Relaxed surfaces of Ni8AlGe3 (Pm)

Miller indices refer to the conventional cell with roughly a = 5.0 Å, b = 3.8 Å, c = 7.2 Å, beta = 90.1°. A slab's termination, or an adsorbate's site, needn't be the most stable one. Unless it was free, the lattice is the bulk crystal's, which may come from another functional.

A (001) slab (2 Al, 6 Ge and 16 Ni atoms), relaxed in r2SCAN with the first 8 atoms held:
24
Lattice="3.7828 0 0 0 5.0031 0 0 0 27.5441" pbc="T T F"
Ni 0 2.288 11.737
Ni 0 4.785 12.26
Ge 1.891 1.046 12.985
Ni 1.891 3.393 13.311
Ni 0 1.651 14.233
Ge 0 3.974 14.619
Ni 1.891 0.256 15.337
Ni 1.891 2.737 15.796
Ni 0 1.839 7.155
Ge 0 4.272 7.312
Ni 1.891 0.513 8.161
Ni 1.891 3.026 8.332
Al 0 1.69 9.412
Ni 0 4.259 9.721
Ni 1.891 0.808 10.65
Ge 1.891 3.439 10.854
Al 0 1.474 16.665
Ni 0 4.101 16.962
Ni 1.891 0.639 17.895
Ge 1.891 3.208 18.111
Ni 0 1.932 19.195
Ni 0 4.471 19.421
Ge 1.891 0.696 20.315
Ni 1.891 3.127 20.364

A (100) slab (3 Al, 9 Ge and 24 Ni atoms), relaxed in r2SCAN with the first 14 atoms held:
36
Lattice="3.7828 0 0 0 7.2447 0 0 0 28.4558" pbc="T T F"
Ni 0 2.09 11.462
Ni 1.891 5.286 11.992
Ni 1.891 0.539 12.597
Ge 1.891 2.937 12.643
Ge 0 6.487 13.205
Ni 0 4.134 13.36
Ni 0 1.617 13.968
Ni 1.891 5.796 14.505
Ni 1.891 3.266 15.005
Ge 1.891 0.918 15.247
Al 0 4.539 15.732
Ni 0 6.928 15.876
Ni 0 2.191 16.464
Ni 1.891 5.387 16.994
Ni 1.891 5.01 7.188
Ge 1.891 2.721 7.65
Ge 0 6.288 7.676
Ni 1.891 0.358 7.861
Ni 0 4 8.419
Ni 0 1.58 8.933
Ni 1.891 5.671 9.52
Ni 1.891 3.142 10.026
Ge 1.891 0.769 10.211
Al 0 4.451 10.721
Ni 0 6.824 10.9
Ni 1.891 0.645 17.575
Ge 1.891 3.024 17.671
Ge 0 6.637 18.228
Ni 0 4.269 18.344
Ni 0 1.779 18.929
Ni 1.891 5.798 19.535
Ni 1.891 3.353 19.984
Ni 0 7.074 20.537
Al 0 4.679 20.745
Ge 1.891 1.077 20.859
Ni 0 2.354 21.253

A (210) slab (5 Al, 15 Ge and 40 Ni atoms), relaxed in r2SCAN with the first 19 atoms held:
60
Lattice="7.2447 0 0 0.1012 9.0698 0 0 0 22.9851" pbc="T T F"
Ge 6.428 1.01 9.736
Ni 5.728 3.293 9.713
Ni 5.256 7.831 9.708
Ni 1.959 0.046 11.194
Al 2.807 2.32 11.184
Ni 1.55 4.575 11.203
Ge 0.859 6.869 11.163
Ni 0.418 2.24 11.305
Ni 3.212 6.784 11.292
Ni 4.08 4.299 11.621
Ge 4.409 8.757 11.737
Ni 6.807 8.782 11.699
Ni 5.155 1.916 11.795
Ge 6.428 4.165 11.822
Ni 5.728 6.448 11.799
Ge 0.757 0.955 13.249
Ni 1.959 3.202 13.28
Al 2.807 5.475 13.271
Ni 1.55 7.73 13.29
Ge 0.873 0.578 6.932
Al 2.945 5.089 6.978
Ni 2.092 2.779 7.163
Ni 1.669 7.36 7.157
Ni 3.191 0.377 7.259
Ni 0.573 4.904 7.265
Ge 4.47 2.374 7.379
Ge 6.523 6.857 7.43
Ni 4.178 7.076 7.519
Ni 5.748 0.12 7.628
Ni 6.836 2.47 7.575
Ni 5.301 4.653 7.641
Ge 0.866 3.672 9.144
Ni 2.054 5.932 9.124
Ni 1.552 1.383 9.161
Ni 3.259 3.592 9.182
Ni 0.472 8.118 9.21
Al 2.887 8.209 9.164
Ni 4.1 1.168 9.506
Ge 4.403 5.6 9.614
Ni 6.787 5.666 9.583
Ni 3.091 0.849 13.393
Ni 0.429 5.364 13.408
Ni 4.034 7.484 13.72
Ni 5.624 0.573 13.844
Ge 4.317 2.878 13.761
Ni 6.747 2.898 13.77
Ge 6.415 7.352 13.841
Ni 5.148 5.101 13.858
Ni 1.433 1.83 15.349
Ni 1.952 6.36 15.346
Ni 3.139 4.045 15.413
Ni 0.409 8.548 15.401
Ge 0.786 4.176 15.499
Al 2.78 8.685 15.499
Ni 4.023 1.614 15.646
Ni 6.664 6.101 15.723
Ni 5.659 3.664 15.825
Ni 5.171 8.245 15.811
Ge 4.291 6.025 15.973
Ge 6.327 1.366 16.081

A (013) slab (6 Al, 18 Ge and 48 Ni atoms), relaxed in r2SCAN with the first 24 atoms held:
72
Lattice="5.0031 0 0 -0.1466 13.463 0 0 0 24.6157" pbc="T T F"
Ge 1.046 1.166 11.114
Ni 1.651 3.432 11.148
Ni 0.256 5.62 11.06
Al 1.458 7.904 11.123
Ni 2.142 12.363 11.079
Ni 0.705 10.175 11.166
Ni 3.393 1.341 11.388
Ni 2.737 5.867 11.448
Ni 4.081 8.096 11.424
Ge 3.341 10.326 11.403
Ge 3.974 3.64 11.473
Ni 4.638 12.645 11.52
Ni 0.256 2.431 13.096
Ni 2.142 9.174 13.114
Ge 0.899 11.44 13.149
Ni 1.651 0.243 13.183
Al 1.458 4.715 13.159
Ni 0.705 6.986 13.201
Ge 3.341 7.138 13.438
Ni 3.246 11.616 13.423
Ge 3.974 0.451 13.509
Ni 2.737 2.678 13.483
Ni 4.081 4.907 13.459
Ni 4.638 9.456 13.555
Ge 1.023 7.432 6.942
Al 1.68 0.739 7.024
Ge 3.471 3.22 7.14
Ni 1.651 9.733 7.143
Ni 0.832 3.031 7.204
Ni 2.275 5.252 7.191
Ge 4.022 10.036 7.227
Ni 0.295 12.014 7.2
Ni 3.402 7.696 7.334
Ni 4.242 0.948 7.38
Ni 2.791 12.15 7.366
Ni 4.733 5.521 7.481
Ni 2.312 2.081 9.034
Ni 0.249 8.815 9.025
Ge 1.042 4.369 9.092
Ni 1.676 6.648 9.135
Al 1.493 11.087 9.092
Ni 0.671 13.375 9.176
Ge 3.445 0.007 9.336
Ni 3.403 4.483 9.361
Ge 4.009 6.814 9.417
Ni 2.754 9.036 9.395
Ni 4.1 11.234 9.389
Ni 4.785 2.355 9.482
Al 1.491 1.565 15.217
Ni 0.7 3.847 15.234
Ni 2.121 6.013 15.163
Ge 0.874 8.261 15.218
Ni 1.498 10.561 15.216
Ni 0.114 12.74 15.16
Ni 4.105 1.695 15.441
Ni 3.226 8.395 15.411
Ge 3.308 3.949 15.483
Ge 3.846 10.709 15.527
Ni 2.569 12.968 15.497
Ni 4.648 6.254 15.593
Ni 0.15 9.563 17.135
Ni 2.057 2.879 17.205
Ni 0.688 0.702 17.259
Ni 1.467 7.352 17.276
Ni 4.566 3.048 17.389
Ge 0.826 5.026 17.421
Ni 3.198 5.33 17.412
Ni 2.601 9.762 17.367
Al 1.331 11.83 17.355
Ni 3.921 12.066 17.4
Ge 3.244 0.838 17.57
Ge 3.848 7.626 17.642

A (10-1) slab (3 Al, 9 Ge and 24 Ni atoms), relaxed in r2SCAN with the first 14 atoms held:
36
Lattice="3.7828 0 0 0 8.7207 0 0 0 25.7399" pbc="T T F"
Al 0 2.766 10.439
Ge 1.891 0.439 11.146
Ni 0 7.319 11.474
Ni 0 4.64 11.927
Ni 1.891 2.737 11.959
Ge 1.891 6.013 12.12
Ni 0 1.009 12.419
Ni 1.891 8.075 13.269
Ge 0 3.025 13.642
Ni 0 6.358 13.847
Ni 1.891 4.436 13.888
Ni 1.891 1.714 14.31
Al 0 8.7 14.594
Ge 1.891 6.374 15.301
Ge 1.891 3.312 7.115
Ni 0 1.574 7.51
Ge 1.891 0.128 7.594
Ni 0 7.569 7.778
Ni 1.891 5.571 7.891
Ni 0 3.85 8.366
Ni 1.891 2.07 9.169
Ge 0 5.923 9.396
Ni 1.891 7.386 9.606
Ni 0 0.422 9.697
Ni 1.891 4.515 10.189
Ni 0 4.513 15.599
Ni 1.891 8.671 16.084
Ni 0 1.691 16.204
Ge 1.891 3.125 16.414
Ni 0 7.018 16.53
Ni 1.891 5.247 17.364
Ni 0 3.534 17.899
Ni 1.891 1.476 18.011
Ge 0 0.183 18.193
Ni 1.891 7.501 18.225
Al 0 5.862 18.632

A (101) slab (3 Al, 9 Ge and 24 Ni atoms), relaxed in r2SCAN with the first 14 atoms held:
36
Lattice="3.7828 0 0 0 8.8873 0 0 0 25.4684" pbc="T T F"
Ge 0 7.608 10.323
Ge 1.891 1.255 11.068
Ni 0 2.992 11.357
Ni 0 5.75 11.776
Ni 1.891 7.768 11.786
Ge 1.891 4.357 11.857
Ni 0 0.588 12.283
Ni 1.891 2.349 13.169
Al 0 7.42 13.509
Ni 1.891 5.958 13.624
Ni 0 4.012 13.695
Ni 1.891 8.831 14.075
Ge 0 1.62 14.401
Ge 1.891 4.154 15.145
Ge 1.891 7.109 7.042
Ni 0 8.885 7.415
Ge 1.891 1.456 7.53
Ni 0 2.765 7.734
Ni 1.891 4.806 7.82
Ni 0 6.569 8.264
Ni 1.891 8.383 9.103
Al 0 4.467 9.372
Ni 1.891 2.948 9.47
Ni 0 1.11 9.624
Ni 1.891 5.948 10.015
Ni 0 5.871 15.409
Ni 1.891 1.748 15.907
Ni 0 8.737 15.889
Ge 1.891 7.301 16.006
Ni 0 3.425 16.325
Ni 1.891 5.27 17.185
Ni 0 6.962 17.644
Ni 1.891 0.001 17.667
Al 0 1.423 17.792
Ni 1.891 2.987 18.009
Ge 0 4.635 18.395

A (012) slab (4 Al, 12 Ge and 32 Ni atoms), relaxed in r2SCAN with the first 18 atoms held:
48
Lattice="5.0031 0 0 -0.1466 10.474 0 0 0 24.2477" pbc="T T F"
Ni 2.737 2.76 10.32
Ni 1.651 0.312 10.499
Ge 3.974 0.58 10.778
Ge 0.899 8.557 10.906
Ni 3.246 8.782 11.141
Ni 2.142 6.328 11.312
Ni 4.638 6.69 11.69
Ni 0.705 4.198 11.822
Ge 3.341 4.393 12.026
Al 1.458 1.962 12.222
Ni 4.081 2.208 12.479
Ni 0.11 10.183 12.604
Ni 2.737 0.027 12.936
Ni 1.504 8.054 13.115
Ge 3.827 8.321 13.394
Ge 0.899 5.825 13.522
Ni 3.246 6.05 13.757
Ni 2.142 3.595 13.928
Al 1.602 7.295 7.127
Ni 4.095 7.411 7.392
Ni 0.329 5.204 7.57
Ni 2.814 5.283 7.699
Ni 1.673 2.978 7.97
Ge 4.071 3.255 7.972
Ge 1.056 0.709 8.194
Ni 3.431 1.016 8.532
Ni 2.193 9.074 8.681
Ni 4.636 9.41 9.043
Ni 0.641 6.935 9.299
Ge 3.269 7.08 9.436
Al 1.486 4.689 9.614
Ni 4.091 4.879 9.865
Ni 0.243 2.436 9.996
Ni 4.657 3.959 14.299
Ni 0.693 1.524 14.422
Ge 3.306 1.651 14.64
Al 1.398 9.743 14.825
Ni 4.015 9.926 15.004
Ni 0.133 7.457 15.219
Ni 2.587 7.764 15.616
Ni 1.473 5.359 15.747
Ge 3.85 5.651 16.07
Ge 0.778 3.146 16.347
Ni 3.186 3.38 16.272
Ni 2.006 1.068 16.549
Ni 4.513 1.172 16.701
Ni 0.546 9.44 16.919
Ge 3.032 9.562 17.159
